Relaxed crystal structures

RhSn4 (P4/nbm), relaxed in r2SCAN:
{"group": "P4/nbm", "origin": 1, "cell": {"a": 6.361, "c": 5.735}, "sites": [["Rh", "2a", 0, 0, 0], ["Sn", "8m", 0.1811, 0.6811, 0.2566]]}

RhSn4 (Im-3m), relaxed in r2SCAN:
{"group": "Im-3m", "cell": {"a": 6.316}, "sites": [["Rh", "2a", 0, 0, 0], ["Sn", "8c", 0.25, 0.25, 0.25]]}

RhSn4 (P4/mmm), relaxed in r2SCAN:
{"group": "P4/mmm", "cell": {"a": 6.157, "c": 3.183}, "sites": [["Rh", "1a", 0, 0, 0], ["Sn", "4k", 0.2611, 0.2611, 0.5]]}

RhSn4 (P4/mmm), relaxed in r2SCAN:
{"group": "P4/mmm", "cell": {"a": 4.462, "c": 6.159}, "sites": [["Rh", "1a", 0, 0, 0], ["Sn", "4i", 0, 0.5, 0.2605]]}

RhSn4 (I41/amd), relaxed in PBE:
{"group": "I4_1/amd", "origin": 2, "cell": {"a": 6.322, "c": 12.639}, "sites": [["Rh", "4a", 0, 0.75, 0.125], ["Sn", "16f", 0.2631, 0, 0]]}

RhSn4 (I4/mmm), relaxed in PBE:
{"group": "I4/mmm", "cell": {"a": 4.509, "c": 12.42}, "sites": [["Rh", "2a", 0, 0, 0], ["Sn", "8g", 0, 0.5, 0.1303]]}

RhSn4 (I41/amd), relaxed in r2SCAN:
{"group": "I4_1/amd", "origin": 2, "cell": {"a": 6.252, "c": 12.503}, "sites": [["Rh", "4a", 0, 0.75, 0.125], ["Sn", "16f", 0.2641, 0, 0]]}

RhSn4 (Fd-3m), relaxed in PBE:
{"group": "Fd-3m", "origin": 2, "cell": {"a": 12.645}, "sites": [["Rh", "16c", 0, 0, 0], ["Sn", "8a", 0.125, 0.125, 0.125], ["Sn", "8b", 0.375, 0.375, 0.375], ["Sn", "48f", 0.3824, 0.125, 0.125]]}

RhSn4 (R-3m), relaxed in PBE:
{"group": "R-3m", "cell": {"a": 4.57, "c": 20.878}, "sites": [["Rh", "3a", 0, 0, 0], ["Sn", "6c", 0, 0, 0.1313], ["Sn", "6c", 0, 0, 0.3777]]}

RhSn4 (R-3m), relaxed in r2SCAN:
{"group": "R-3m", "cell": {"a": 4.5, "c": 20.867}, "sites": [["Rh", "3a", 0, 0, 0], ["Sn", "6c", 0, 0, 0.1303], ["Sn", "6c", 0, 0, 0.3779]]}

RhSn4 (R-3m), relaxed in r2SCAN:
{"group": "R-3m", "cell": {"a": 4.46, "c": 42.366}, "sites": [["Rh", "6c", 0, 0, 0.3775], ["Sn", "6c", 0, 0, 0.0655], ["Sn", "6c", 0, 0, 0.1878], ["Sn", "6c", 0, 0, 0.3123], ["Sn", "6c", 0, 0, 0.4422]]}

RhSn4 (Pmmn), relaxed in PBE:
{"group": "Pmmn", "origin": 2, "cell": {"a": 4.463, "b": 6.347, "c": 8.892}, "sites": [["Rh", "2a", 0.25, 0.25, 0.1427], ["Sn", "4e", 0.25, -0.0169, 0.3842], ["Sn", "4e", 0.25, 0.0112, 0.8723]]}

RhSn4 (Pmma), relaxed in r2SCAN:
{"group": "Pmma", "cell": {"a": 12.53, "b": 4.458, "c": 8.719}, "sites": [["Rh", "2a", 0, 0, 0], ["Rh", "2f", 0.25, 0.5, 0.2813], ["Sn", "4i", 0.1223, 0, 0.2654], ["Sn", "4i", 0.1297, 0, 0.7498], ["Sn", "4j", 0.1311, 0.5, 0.0083], ["Sn", "4j", 0.1144, 0.5, 0.523]]}

RhSn4 (P21/m), relaxed in r2SCAN:
{"group": "P2_1/m", "cell": {"a": 13.036, "b": 4.472, "c": 8.777, "beta": 107.62}, "sites": [["Rh", "2e", 0.1302, 0.25, 0.194], ["Rh", "2e", 0.3794, 0.75, 0.5912], ["Sn", "2e", -0.0057, 0.25, 0.3823], ["Sn", "2e", 0.0024, 0.25, 0.8728], ["Sn", "2e", 0.2479, 0.25, 0.5147], ["Sn", "2e", 0.2558, 0.25, 0.0004], ["Sn", "2e", 0.258, 0.75, 0.2616], ["Sn", "2e", 0.2405, 0.75, 0.7681], ["Sn", "2e", 0.4946, 0.75, 0.3693], ["Sn", "2e", 0.5077, 0.75, 0.8934]]}

RhSn4 (C2/m), relaxed in r2SCAN:
{"group": "C2/m", "cell": {"a": 14.4, "b": 4.558, "c": 7.545, "beta": 98.63}, "sites": [["Rh", "4i", 0.8772, 0, 0.1537], ["Sn", "4i", 0.0692, 0, 0.1873], ["Sn", "4i", 0.8075, 0, 0.4661], ["Sn", "4i", 0.3159, 0, 0.9444], ["Sn", "4i", 0.5548, 0, 0.6808]]}

RhSn4 (C2/m), relaxed in r2SCAN:
{"group": "C2/m", "cell": {"a": 19.349, "b": 4.458, "c": 8.76, "beta": 104.83}, "sites": [["Rh", "2a", 0, 0, 0], ["Rh", "4i", 0.332, 0, 0.1895], ["Sn", "4i", 0.0873, 0, 0.2979], ["Sn", "4i", 0.2444, 0, 0.3838], ["Sn", "4i", 0.4236, 0, 0.4826], ["Sn", "4i", 0.0816, 0, 0.7799], ["Sn", "4i", 0.2535, 0, 0.8731], ["Sn", "4i", 0.4123, 0, 0.9606]]}
